Relaxed point defects in SiC (P63mc)

Each is one defect in a periodic cell, named by the atoms that it adds and removes. Nearby atoms may have rearranged, and its site needn't be the most stable one. Unless it was free, the lattice is the bulk crystal's, which may come from another functional.

Mn in place of one Si atom (C54MnSi53, charge +3, atomic moments summing to 2 μB), loosely relaxed in r2SCAN:
108
Lattice="9.2355 0 0 4.6178 7.9982 0 0 0 15.1064" pbc="T T T"
Si 1.567 2.679 -0.002
Si 4.621 7.967 0
C 3.088 1.777 0.622
C 6.155 1.777 0.624
C 9.24 1.77 0.622
C 4.62 4.443 0.626
C 7.697 4.444 0.625
C 10.78 4.446 0.626
C 6.162 7.1 0.622
C 9.237 7.108 0.628
C 12.313 7.102 0.625
Si 3.093 1.805 2.497
Si 6.144 1.809 2.5
Mn 9.241 1.772 2.517
Si 7.669 4.443 2.503
Si 4.612 4.451 2.512
Si 10.793 4.451 2.504
Si 6.148 7.087 2.498
Si 9.236 7.109 2.511
Si 12.315 7.091 2.502
C 1.557 0.886 3.145
C 4.616 0.891 3.141
C 7.675 0.899 3.147
C 3.075 3.565 3.141
C 6.141 3.568 3.142
C 9.222 3.564 3.148
C 4.611 6.228 3.139
C 7.695 6.223 3.14
C 10.768 6.225 3.14
Si 4.607 0.903 5.027
Si 3.068 3.568 5.027
Si 6.142 3.569 5.028
Si 4.606 6.233 5.027
Si 7.683 6.231 5.025
Si 10.765 6.23 5.022
Si 1.522 0.906 5.056
Si 7.691 0.91 5.053
Si 9.221 3.554 5.051
C 9.225 5.344 5.65
C 3.068 0.01 5.654
C 6.145 0.01 5.652
C 9.222 0.013 5.662
C 4.604 2.679 5.655
C 7.679 2.682 5.668
C 10.763 2.681 5.665
C 6.144 5.346 5.655
C 12.302 5.345 5.654
Si 3.074 0.001 7.545
Si 6.154 0.002 7.544
Si 9.231 0.001 7.549
Si 4.614 2.668 7.54
Si 6.152 5.334 7.54
Si 9.231 5.332 7.543
Si 12.311 5.333 7.539
Si 7.689 2.669 7.553
Si 10.773 2.668 7.55
C 1.531 0.895 8.186
C 4.61 0.897 8.182
C 7.688 0.896 8.186
C 3.071 3.563 8.184
C 6.145 3.564 8.185
C 9.227 3.562 8.185
C 4.609 6.227 8.184
C 7.688 6.226 8.182
C 10.767 6.227 8.182
Si 1.547 0.879 10.065
Si 4.625 0.88 10.063
Si 7.704 0.879 10.065
Si 3.086 3.547 10.063
Si 6.164 3.547 10.065
Si 9.243 3.547 10.065
Si 4.625 6.212 10.062
Si 7.704 6.212 10.063
Si 10.782 6.212 10.062
C 3.078 1.777 10.701
C 6.159 1.776 10.701
C 9.237 1.776 10.702
C 4.617 4.443 10.698
C 7.698 4.441 10.7
C 10.775 4.442 10.701
C 6.157 7.108 10.701
C 9.236 7.109 10.701
C 12.315 7.108 10.701
Si 3.098 1.758 12.582
Si 6.172 1.757 12.582
Si 9.252 1.76 12.583
Si 4.635 4.428 12.577
Si 7.715 4.431 12.582
Si 10.79 4.431 12.582
Si 6.177 7.092 12.582
Si 9.253 7.093 12.583
Si 12.328 7.092 12.583
C 1.548 2.655 13.217
C 4.63 2.656 13.209
C 7.71 2.654 13.215
C 3.091 5.319 13.21
C 6.169 5.318 13.209
C 9.247 5.321 13.214
C 4.629 7.988 13.216
C 7.708 7.986 13.214
C 10.786 7.986 13.214
Si 4.622 2.67 15.093
Si 7.676 2.678 15.102
Si 3.084 5.327 15.097
Si 6.158 5.325 15.095
Si 9.239 5.331 15.103
Si 7.702 7.994 15.102
Si 10.776 7.995 15.103

Mn in place of one Si atom (C54MnSi53, charge +1, atomic moments summing to 2 μB), loosely relaxed in r2SCAN:
108
Lattice="9.2355 0 0 4.6178 7.9982 0 0 0 15.1064" pbc="T T T"
C 3.088 1.775 0.62
C 6.155 1.775 0.623
C 9.239 1.773 0.611
C 4.62 4.44 0.625
C 7.698 4.442 0.625
C 10.777 4.443 0.625
C 6.163 7.099 0.621
C 9.237 7.107 0.625
C 12.313 7.103 0.624
Si 3.095 1.804 2.493
Si 6.145 1.807 2.497
Mn 9.243 1.768 2.515
Si 4.612 4.45 2.51
Si 7.671 4.441 2.501
Si 10.792 4.45 2.503
Si 6.149 7.084 2.495
Si 9.237 7.107 2.506
Si 12.315 7.089 2.5
C 4.617 0.888 3.144
C 7.672 0.89 3.15
C 3.078 3.562 3.144
C 6.144 3.566 3.144
C 4.614 6.226 3.144
C 7.698 6.223 3.142
C 10.77 6.225 3.142
C 1.564 0.881 3.15
C 9.227 3.572 3.15
Si 4.614 0.899 5.037
Si 3.076 3.564 5.037
Si 6.149 3.564 5.037
Si 4.612 6.226 5.037
Si 7.689 6.224 5.034
Si 10.773 6.225 5.03
Si 1.53 0.9 5.065
Si 7.697 0.905 5.061
Si 9.227 3.549 5.058
C 9.23 5.343 5.649
C 3.073 0.008 5.653
C 6.15 0.008 5.651
C 9.227 0.01 5.661
C 4.61 2.678 5.656
C 7.685 2.68 5.667
C 10.769 2.679 5.663
C 6.149 5.343 5.656
C 12.307 5.343 5.657
Si 3.074 0.006 7.555
Si 6.154 0.006 7.555
Si 9.232 0.004 7.561
Si 4.613 2.673 7.553
Si 7.688 2.674 7.563
Si 10.773 2.673 7.561
Si 6.152 5.339 7.553
Si 9.232 5.337 7.554
Si 12.31 5.339 7.554
C 1.537 0.892 8.182
C 4.616 0.892 8.178
C 7.694 0.892 8.182
C 3.077 3.559 8.182
C 6.152 3.56 8.183
C 9.233 3.558 8.181
C 4.615 6.223 8.182
C 7.694 6.224 8.178
C 10.772 6.224 8.179
Si 1.54 0.888 10.071
Si 4.619 0.888 10.068
Si 7.697 0.888 10.071
Si 3.079 3.554 10.07
Si 6.157 3.554 10.071
Si 9.236 3.553 10.07
Si 4.618 6.22 10.071
Si 7.697 6.22 10.069
Si 10.775 6.22 10.069
C 3.081 1.773 10.695
C 6.16 1.773 10.695
C 9.238 1.773 10.697
C 4.62 4.44 10.693
C 7.7 4.439 10.695
C 10.777 4.439 10.695
C 6.16 7.106 10.695
C 9.238 7.105 10.693
C 12.317 7.106 10.695
Si 3.085 1.769 12.579
Si 6.161 1.768 12.58
Si 9.24 1.77 12.58
Si 4.622 4.437 12.575
Si 7.702 4.439 12.579
Si 10.779 4.439 12.58
Si 6.164 7.101 12.579
Si 9.24 7.102 12.578
Si 12.316 7.101 12.58
C 1.544 2.655 13.21
C 4.625 2.656 13.203
C 7.706 2.655 13.209
C 3.086 5.321 13.208
C 6.164 5.32 13.205
C 9.243 5.322 13.207
C 4.624 7.989 13.211
C 7.704 7.987 13.206
C 10.782 7.986 13.207
Si 1.567 2.673 15.098
Si 4.624 2.664 15.086
Si 7.678 2.672 15.097
Si 3.083 5.324 15.092
Si 6.16 5.321 15.088
Si 9.239 5.329 15.093
Si 4.622 7.963 15.1
Si 7.703 7.991 15.092
Si 10.776 7.991 15.093

Mn in place of one Si atom (C54MnSi53, charge -1, atomic moments summing to 3.5 μB), relaxed in r2SCAN:
108
Lattice="9.2355 0 0 4.6178 7.9982 0 0 0 15.1064" pbc="T T T"
Si 4.614 2.658 -0.001
Si 6.16 5.332 0
Si 9.237 5.325 -0.001
Si 7.691 7.996 0.003
Si 10.778 7.993 -0.001
C 9.216 1.784 0.486
C 3.067 1.781 0.628
C 6.155 1.778 0.619
C 4.617 4.441 0.625
C 7.693 4.443 0.62
C 10.776 4.445 0.623
C 6.147 7.113 0.628
C 9.232 7.109 0.627
C 12.312 7.103 0.622
Si 3.069 1.786 2.522
Si 6.172 1.77 2.509
Mn 9.241 1.764 2.505
Si 4.623 4.44 2.517
Si 7.72 4.441 2.515
Si 10.765 4.452 2.521
Si 6.152 7.109 2.524
Si 9.238 7.104 2.52
Si 12.306 7.104 2.518
C 4.616 0.891 3.145
C 3.08 3.565 3.141
C 6.165 3.555 3.135
C 4.614 6.216 3.142
C 7.695 6.224 3.144
C 10.775 6.223 3.141
C 1.605 0.842 3.211
C 7.629 0.813 3.177
C 9.26 3.66 3.175
Si 1.545 0.891 5.047
Si 4.617 0.891 5.035
Si 7.695 0.885 5.026
Si 3.075 3.56 5.026
Si 6.163 3.557 5.022
Si 9.243 3.569 5.017
Si 4.616 6.227 5.026
Si 7.699 6.229 5.031
Si 10.769 6.229 5.025
C 3.084 0.005 5.681
C 6.147 0.007 5.674
C 9.233 0.005 5.665
C 4.616 2.677 5.655
C 7.698 2.674 5.654
C 10.774 2.677 5.665
C 6.154 5.34 5.655
C 12.309 5.342 5.657
C 9.231 5.35 5.676
Si 9.232 0.005 7.548
Si 4.616 2.672 7.545
Si 7.696 2.671 7.541
Si 10.773 2.674 7.548
Si 6.156 5.338 7.545
Si 12.31 5.339 7.546
Si 3.081 0.004 7.556
Si 6.152 0.005 7.553
Si 9.232 5.342 7.553
C 1.538 0.892 8.184
C 4.617 0.894 8.188
C 7.696 0.892 8.183
C 3.079 3.559 8.182
C 6.157 3.557 8.179
C 9.234 3.558 8.183
C 4.617 6.222 8.182
C 7.694 6.223 8.189
C 10.775 6.224 8.188
Si 1.538 0.89 10.069
Si 4.618 0.889 10.069
Si 7.696 0.889 10.068
Si 3.079 3.554 10.067
Si 6.158 3.554 10.065
Si 9.235 3.554 10.068
Si 4.618 6.22 10.068
Si 7.697 6.22 10.069
Si 10.774 6.22 10.069
C 3.082 1.773 10.693
C 6.156 1.773 10.692
C 9.236 1.774 10.694
C 4.621 4.439 10.696
C 7.697 4.442 10.691
C 10.777 4.441 10.693
C 6.16 7.105 10.692
C 9.237 7.107 10.697
C 12.314 7.105 10.692
Si 3.08 1.773 12.582
Si 6.156 1.773 12.579
Si 9.235 1.772 12.591
Si 4.62 4.437 12.586
Si 7.695 4.439 12.579
Si 10.779 4.437 12.581
Si 6.157 7.102 12.58
Si 9.237 7.104 12.587
Si 12.317 7.101 12.58
C 1.552 2.662 13.189
C 4.62 2.656 13.208
C 7.686 2.665 13.182
C 3.083 5.321 13.206
C 6.161 5.324 13.208
C 9.24 5.322 13.207
C 4.622 7.976 13.186
C 7.699 7.989 13.21
C 10.78 7.989 13.206
Si 9.226 0.008 15.092
Si 7.7 2.663 15.081
Si 10.757 2.665 15.092
Si 3.076 5.328 15.103

Mn in place of one Si atom (C54MnSi53, charge -3, atomic moments summing to 3.9 μB), relaxed in r2SCAN:
108
Lattice="9.2355 0 0 4.6178 7.9982 0 0 0 15.1064" pbc="T T T"
Si 4.623 2.65 0.002
Si 3.078 5.324 0.004
Si 6.167 5.323 0.003
Si 9.24 5.314 0.002
Si 7.697 7.99 0.002
Si 10.785 7.991 0.002
C 9.24 1.767 0.443
C 3.081 1.773 0.626
C 6.161 1.774 0.625
C 4.621 4.436 0.627
C 7.698 4.433 0.625
C 10.778 4.433 0.626
C 6.158 7.101 0.627
C 9.239 7.101 0.627
C 12.319 7.103 0.626
Si 3.066 1.765 2.53
Si 6.171 1.765 2.53
Mn 9.236 1.781 2.494
Si 4.616 4.448 2.524
Si 7.719 4.441 2.531
Si 10.75 4.442 2.533
Si 6.164 7.133 2.532
Si 9.237 7.11 2.528
Si 12.305 7.136 2.533
C 4.617 0.903 3.142
C 3.076 3.563 3.14
C 6.152 3.564 3.138
C 4.615 6.23 3.14
C 7.69 6.224 3.141
C 10.777 6.225 3.141
C 1.652 0.829 3.196
C 7.578 0.827 3.197
C 9.234 3.699 3.197
Si 1.543 0.901 5.012
Si 4.612 0.9 5.029
Si 7.681 0.901 5.012
Si 3.068 3.569 5.024
Si 6.156 3.57 5.023
Si 9.229 3.586 5.014
Si 4.612 6.246 5.023
Si 7.696 6.243 5.027
Si 10.764 6.242 5.026
C 3.079 0.018 5.685
C 6.14 0.019 5.685
C 9.227 0.025 5.661
C 4.609 2.689 5.659
C 7.687 2.69 5.661
C 10.765 2.689 5.661
C 6.148 5.356 5.658
C 9.227 5.366 5.686
C 12.307 5.355 5.657
Si 9.231 0.014 7.545
Si 7.692 2.678 7.545
Si 10.769 2.678 7.545
Si 3.078 0.01 7.558
Si 6.147 0.01 7.558
Si 4.612 2.677 7.551
Si 6.153 5.346 7.55
Si 9.23 5.35 7.557
Si 12.308 5.345 7.55
C 1.536 0.896 8.183
C 4.615 0.897 8.192
C 7.693 0.896 8.183
C 3.075 3.562 8.181
C 6.154 3.562 8.181
C 9.232 3.562 8.182
C 4.615 6.228 8.181
C 7.692 6.227 8.191
C 10.773 6.227 8.189
Si 1.537 0.884 10.067
Si 4.618 0.883 10.069
Si 7.698 0.883 10.067
Si 3.078 3.549 10.066
Si 6.157 3.549 10.066
Si 9.236 3.547 10.066
Si 4.617 6.216 10.066
Si 7.696 6.214 10.068
Si 10.776 6.214 10.068
C 3.083 1.765 10.69
C 6.157 1.764 10.69
C 9.237 1.766 10.695
C 4.62 4.432 10.696
C 7.699 4.433 10.689
C 10.777 4.434 10.69
C 6.162 7.096 10.69
C 9.238 7.097 10.695
C 12.313 7.096 10.69
Si 3.086 1.765 12.574
Si 6.161 1.765 12.574
Si 9.241 1.761 12.59
Si 4.623 4.428 12.582
Si 7.698 4.426 12.573
Si 10.784 4.427 12.573
Si 6.161 7.09 12.573
Si 9.241 7.093 12.581
Si 12.322 7.09 12.573
C 4.626 2.647 13.208
C 1.564 2.655 13.181
C 7.689 2.655 13.182
C 3.086 5.312 13.21
C 6.165 5.311 13.208
C 9.243 5.31 13.206
C 4.626 7.959 13.18
C 7.703 7.979 13.207
C 10.784 7.979 13.207
Si 0.005 0.003 15.089
Si 1.531 2.646 15.09
Si 7.717 2.645 15.092

Mn in place of one Si atom (C54MnSi53, charge -2, atomic moments summing to 4.1 μB), relaxed in r2SCAN:
108
Lattice="9.2355 0 0 4.6178 7.9982 0 0 0 15.1064" pbc="T T T"
Si 4.623 2.654 0.007
Si 3.078 5.328 0.009
Si 6.167 5.328 0.007
Si 9.24 5.318 0.007
Si 7.697 7.994 0.007
Si 10.785 7.994 0.007
C 9.24 1.772 0.442
C 3.081 1.777 0.625
C 6.161 1.777 0.624
C 4.621 4.439 0.626
C 7.698 4.436 0.624
C 10.778 4.437 0.625
C 6.157 7.105 0.626
C 9.239 7.105 0.626
C 12.319 7.106 0.625
Si 3.066 1.763 2.53
Si 6.171 1.762 2.529
Mn 9.236 1.776 2.493
Si 4.616 4.445 2.523
Si 7.718 4.439 2.53
Si 10.75 4.44 2.532
Si 6.164 7.129 2.531
Si 9.237 7.108 2.527
Si 12.305 7.132 2.532
C 4.616 0.898 3.141
C 3.075 3.559 3.138
C 6.153 3.56 3.137
C 4.615 6.226 3.138
C 7.69 6.22 3.14
C 10.776 6.221 3.14
C 1.651 0.826 3.194
C 7.579 0.824 3.194
C 9.234 3.691 3.194
Si 1.543 0.891 5.008
Si 4.612 0.89 5.024
Si 7.681 0.891 5.008
Si 3.067 3.56 5.019
Si 6.155 3.56 5.018
Si 9.229 3.575 5.008
Si 4.612 6.236 5.018
Si 7.696 6.232 5.023
Si 10.764 6.232 5.022
C 3.079 0.007 5.684
C 6.14 0.007 5.684
C 9.227 0.013 5.659
C 4.609 2.678 5.657
C 7.687 2.678 5.659
C 10.766 2.678 5.659
C 6.148 5.344 5.657
C 12.306 5.344 5.656
C 9.227 5.354 5.683
Si 9.231 0.009 7.537
Si 4.613 2.671 7.543
Si 7.692 2.673 7.536
Si 10.769 2.672 7.536
Si 6.154 5.341 7.542
Si 9.23 5.344 7.55
Si 12.308 5.341 7.542
Si 3.078 0.005 7.551
Si 6.148 0.005 7.55
C 1.536 0.893 8.185
C 4.615 0.895 8.193
C 7.694 0.893 8.184
C 3.076 3.559 8.182
C 6.154 3.559 8.182
C 9.233 3.558 8.183
C 4.615 6.225 8.182
C 7.692 6.224 8.192
C 10.773 6.224 8.19
Si 1.538 0.889 10.068
Si 4.618 0.888 10.069
Si 7.698 0.888 10.067
Si 3.078 3.555 10.066
Si 6.157 3.555 10.066
Si 9.236 3.553 10.066
Si 4.618 6.22 10.066
Si 7.697 6.22 10.068
Si 10.776 6.22 10.067
C 3.083 1.773 10.691
C 6.158 1.772 10.691
C 9.238 1.774 10.697
C 4.62 4.44 10.698
C 7.699 4.442 10.691
C 10.777 4.442 10.692
C 6.162 7.104 10.692
C 9.239 7.105 10.698
C 12.314 7.104 10.692
Si 3.086 1.773 12.582
Si 6.161 1.773 12.582
Si 9.241 1.769 12.601
Si 4.623 4.436 12.591
Si 7.698 4.435 12.583
Si 10.784 4.434 12.583
Si 6.16 7.098 12.582
Si 9.241 7.102 12.591
Si 12.323 7.098 12.583
C 1.564 2.663 13.181
C 4.626 2.655 13.208
C 7.689 2.663 13.182
C 3.086 5.32 13.21
C 6.165 5.32 13.209
C 9.243 5.318 13.206
C 4.626 7.966 13.181
C 7.703 7.987 13.207
C 10.784 7.987 13.207
Si 0.005 0.007 15.095
Si 1.531 2.651 15.095
Si 7.716 2.65 15.096

Mn in place of one Si atom (C54MnSi53, atomic moments summing to 2.8 μB), loosely relaxed in r2SCAN:
108
Lattice="9.2355 0 0 4.6178 7.9982 0 0 0 15.1064" pbc="T T T"
Si 4.62 7.993 0.004
C 3.08 1.782 0.623
C 6.162 1.781 0.624
C 9.246 1.806 0.569
C 4.621 4.444 0.625
C 7.695 4.455 0.62
C 10.782 4.457 0.619
C 6.157 7.11 0.629
C 9.237 7.113 0.627
C 12.317 7.109 0.631
Si 3.073 1.791 2.506
Si 6.165 1.781 2.51
Mn 9.229 1.775 2.522
Si 4.619 4.437 2.514
Si 7.697 4.451 2.504
Si 10.776 4.457 2.505
Si 6.149 7.088 2.516
Si 9.237 7.103 2.514
Si 12.31 7.09 2.522
C 4.614 0.888 3.145
C 3.073 3.56 3.139
C 6.159 3.556 3.138
C 9.245 3.636 3.13
C 4.613 6.209 3.145
C 7.694 6.223 3.142
C 10.771 6.221 3.142
C 1.573 0.841 3.168
C 7.651 0.822 3.175
Si 1.529 0.883 5.049
Si 4.611 0.891 5.036
Si 7.689 0.879 5.044
Si 3.072 3.557 5.027
Si 6.155 3.556 5.027
Si 9.23 3.554 5.023
Si 4.611 6.218 5.032
Si 7.69 6.222 5.028
Si 10.769 6.223 5.025
C 3.073 0.003 5.663
C 6.14 0.001 5.668
C 4.61 2.674 5.654
C 7.69 2.667 5.653
C 10.765 2.67 5.655
C 6.15 5.336 5.656
C 9.227 5.34 5.657
C 12.304 5.337 5.657
C 13.843 7.996 5.666
Si 4.613 2.67 7.548
Si 7.692 2.669 7.547
Si 10.769 2.67 7.549
Si 6.153 5.335 7.549
Si 12.308 5.336 7.55
Si 3.074 0.003 7.554
Si 6.149 0.002 7.555
Si 9.229 -0.001 7.555
Si 9.231 5.335 7.552
C 1.536 0.89 8.182
C 4.614 0.891 8.184
C 7.693 0.889 8.182
C 3.075 3.555 8.179
C 6.155 3.555 8.179
C 9.232 3.555 8.18
C 4.615 6.219 8.184
C 7.693 6.222 8.183
C 10.772 6.221 8.184
Si 1.539 0.89 10.069
Si 4.618 0.89 10.069
Si 7.697 0.889 10.068
Si 3.079 3.554 10.067
Si 6.158 3.554 10.067
Si 9.236 3.555 10.067
Si 4.618 6.219 10.07
Si 7.697 6.22 10.069
Si 10.775 6.22 10.069
C 3.081 1.774 10.694
C 6.16 1.774 10.696
C 9.238 1.775 10.695
C 4.621 4.439 10.694
C 7.699 4.44 10.694
C 10.777 4.441 10.693
C 6.159 7.108 10.695
C 9.238 7.108 10.696
C 12.317 7.108 10.695
Si 3.085 1.774 12.581
Si 6.162 1.773 12.582
Si 9.242 1.777 12.584
Si 4.623 4.44 12.58
Si 7.701 4.443 12.58
Si 10.782 4.444 12.58
Si 6.163 7.107 12.583
Si 9.241 7.107 12.583
Si 12.319 7.106 12.583
C 1.552 2.664 13.199
C 4.626 2.659 13.207
C 7.703 2.662 13.202
C 3.089 5.326 13.207
C 6.163 5.326 13.206
C 9.244 5.326 13.205
C 4.625 7.994 13.208
C 7.703 7.991 13.209
C 10.783 7.991 13.21
Si 3.081 -0.001 15.103
Si 1.554 2.685 15.094
Si 4.624 2.664 15.099
Si 7.694 2.682 15.096
Si 3.086 5.334 15.097
Si 6.159 5.333 15.097
Si 9.241 5.335 15.097
Si 10.782 7.996 15.103

Ru in place of one Si atom (C54RuSi53, charge -2, atomic moments summing to 1.1 μB), loosely relaxed in r2SCAN:
108
Lattice="9.2355 0 0 4.6178 7.9982 0 0 0 15.1064" pbc="T T T"
Ru 9.236 0.01 0.02
Si 4.629 2.655 0
Si 7.722 2.675 0.001
Si 10.772 2.674 0
Si 6.161 5.33 0.002
Si 9.247 5.316 0.003
Si 7.697 7.989 0
C 3.085 1.779 0.62
C 6.171 1.772 0.616
C 4.621 4.432 0.623
C 7.698 4.445 0.631
C 10.784 4.441 0.625
C 9.237 7.101 0.632
C 9.263 1.937 0.682
C 6.256 7.042 0.689
C 12.218 7.012 0.673
Si 3.076 1.781 2.504
Si 6.166 1.777 2.503
Si 9.244 1.783 2.508
Si 4.618 4.452 2.505
Si 7.701 4.452 2.516
Si 10.771 4.451 2.506
Si 6.155 7.116 2.518
Si 9.236 7.108 2.52
Si 12.321 7.109 2.507
C 4.619 0.898 3.139
C 7.695 0.898 3.149
C 3.075 3.563 3.14
C 6.156 3.561 3.139
C 1.545 0.901 3.155
C 9.232 3.573 3.17
C 4.617 6.221 3.155
C 7.703 6.227 3.168
C 10.765 6.227 3.166
Si 1.538 0.902 5.024
Si 4.614 0.899 5.02
Si 7.69 0.901 5.02
Si 3.072 3.567 5.02
Si 6.154 3.567 5.02
Si 9.23 3.574 5.032
Si 4.613 6.228 5.024
Si 7.698 6.23 5.032
Si 10.764 6.23 5.031
C 3.073 0.016 5.662
C 6.149 0.016 5.66
C 9.229 0.014 5.657
C 4.61 2.682 5.657
C 7.688 2.681 5.66
C 10.768 2.683 5.661
C 6.151 5.346 5.662
C 9.228 5.348 5.673
C 12.306 5.346 5.662
Si 3.075 0.009 7.548
Si 6.152 0.009 7.547
Si 9.23 0.009 7.546
Si 4.613 2.676 7.548
Si 7.691 2.675 7.547
Si 10.769 2.677 7.547
Si 6.153 5.341 7.549
Si 9.231 5.341 7.547
Si 12.307 5.341 7.549
C 1.537 0.896 8.178
C 4.615 0.895 8.184
C 7.692 0.895 8.177
C 3.075 3.56 8.183
C 6.154 3.56 8.183
C 9.231 3.565 8.174
C 4.615 6.226 8.179
C 7.698 6.225 8.177
C 10.766 6.225 8.175
Si 1.536 0.887 10.07
Si 4.618 0.888 10.075
Si 7.699 0.886 10.068
Si 3.078 3.555 10.074
Si 6.158 3.555 10.074
Si 9.234 3.557 10.059
Si 4.617 6.223 10.071
Si 7.699 6.218 10.063
Si 10.77 6.219 10.059
C 3.079 1.773 10.694
C 6.162 1.773 10.694
C 9.238 1.79 10.668
C 4.621 4.439 10.694
C 7.701 4.44 10.691
C 10.773 4.441 10.687
C 6.173 7.097 10.67
C 9.237 7.104 10.692
C 12.299 7.096 10.666
Si 9.245 1.75 12.575
Si 3.077 1.764 12.592
Si 6.171 1.763 12.592
Si 4.623 4.439 12.592
Si 7.701 4.432 12.591
Si 10.782 4.431 12.585
Si 6.145 7.102 12.573
Si 9.24 7.1 12.592
Si 12.333 7.096 12.569
C 4.62 7.974 13.036
C 4.629 2.648 13.205
C 1.546 2.655 13.202
C 7.711 2.652 13.206
C 3.083 5.312 13.202
C 6.168 5.316 13.208
C 9.244 5.316 13.206
C 7.701 7.98 13.207
C 10.786 7.978 13.205
Si 3.078 5.325 15.103
Si 10.783 7.975 15.103

Ru in place of one Si atom (C54RuSi53), loosely relaxed in r2SCAN:
108
Lattice="9.2355 0 0 4.6178 7.9982 0 0 0 15.1064" pbc="T T T"
Si 3.083 5.325 -0.001
Si 9.24 5.323 0.003
Si 7.7 7.992 0.003
Si 10.781 7.993 0.004
C 9.241 1.771 0.523
C 3.085 1.776 0.63
C 6.159 1.777 0.63
C 4.62 4.44 0.633
C 7.697 4.438 0.632
C 10.779 4.44 0.635
C 6.16 7.102 0.632
C 9.238 7.106 0.636
C 12.317 7.104 0.635
Si 3.097 1.788 2.515
Si 6.142 1.789 2.517
Ru 9.242 1.773 2.519
Si 4.615 4.447 2.523
Si 7.683 4.454 2.522
Si 10.782 4.462 2.526
Si 6.163 7.09 2.519
Si 9.238 7.108 2.524
Si 12.301 7.094 2.525
C 3.076 3.562 3.148
C 6.149 3.564 3.149
C 4.614 6.226 3.148
C 1.625 0.842 3.189
C 7.611 0.846 3.189
C 4.618 0.888 3.155
C 9.232 3.654 3.188
C 7.699 6.224 3.154
C 10.77 6.226 3.155
Si 4.614 0.895 5.045
Si 3.074 3.561 5.038
Si 6.153 3.562 5.038
Si 4.614 6.23 5.038
Si 7.693 6.227 5.043
Si 10.77 6.228 5.041
Si 1.547 0.889 5.067
Si 7.681 0.892 5.065
Si 9.23 3.572 5.063
C 3.082 0.003 5.682
C 6.141 0.003 5.681
C 9.228 0.011 5.669
C 4.611 2.677 5.664
C 7.688 2.678 5.671
C 10.768 2.678 5.669
C 6.15 5.343 5.664
C 12.308 5.343 5.664
C 9.23 5.354 5.679
Si 3.078 0.004 7.567
Si 6.151 0.003 7.567
Si 9.232 0.006 7.561
Si 4.614 2.672 7.557
Si 7.691 2.673 7.561
Si 10.772 2.672 7.561
Si 6.153 5.339 7.557
Si 9.233 5.341 7.566
Si 12.311 5.339 7.557
C 1.538 0.891 8.191
C 4.617 0.893 8.194
C 7.694 0.892 8.191
C 3.078 3.558 8.188
C 6.155 3.559 8.189
C 9.234 3.558 8.19
C 4.616 6.224 8.189
C 7.694 6.223 8.194
C 10.775 6.223 8.195
Si 1.541 0.887 10.076
Si 4.619 0.888 10.076
Si 7.697 0.887 10.076
Si 3.079 3.554 10.074
Si 6.158 3.554 10.075
Si 9.237 3.553 10.075
Si 4.619 6.22 10.075
Si 7.697 6.219 10.076
Si 10.776 6.219 10.077
C 3.083 1.773 10.7
C 6.159 1.773 10.7
C 9.239 1.773 10.7
C 4.62 4.44 10.701
C 7.7 4.44 10.699
C 10.778 4.44 10.7
C 6.161 7.105 10.7
C 9.239 7.105 10.703
C 12.316 7.105 10.701
Si 3.088 1.769 12.585
Si 6.16 1.769 12.584
Si 9.241 1.77 12.587
Si 4.623 4.436 12.587
Si 7.701 4.438 12.584
Si 10.781 4.439 12.585
Si 6.165 7.099 12.585
Si 9.241 7.102 12.59
Si 12.317 7.1 12.585
C 1.553 2.659 13.196
C 4.626 2.655 13.212
C 7.698 2.659 13.196
C 3.086 5.32 13.215
C 6.165 5.32 13.214
C 9.243 5.32 13.216
C 4.625 7.979 13.198
C 7.704 7.987 13.216
C 10.783 7.987 13.216
Si 1.561 2.668 15.086
Si 4.623 2.66 15.103
Si 7.688 2.666 15.085
Si 6.162 5.324 15.105
Si 4.623 7.971 15.088
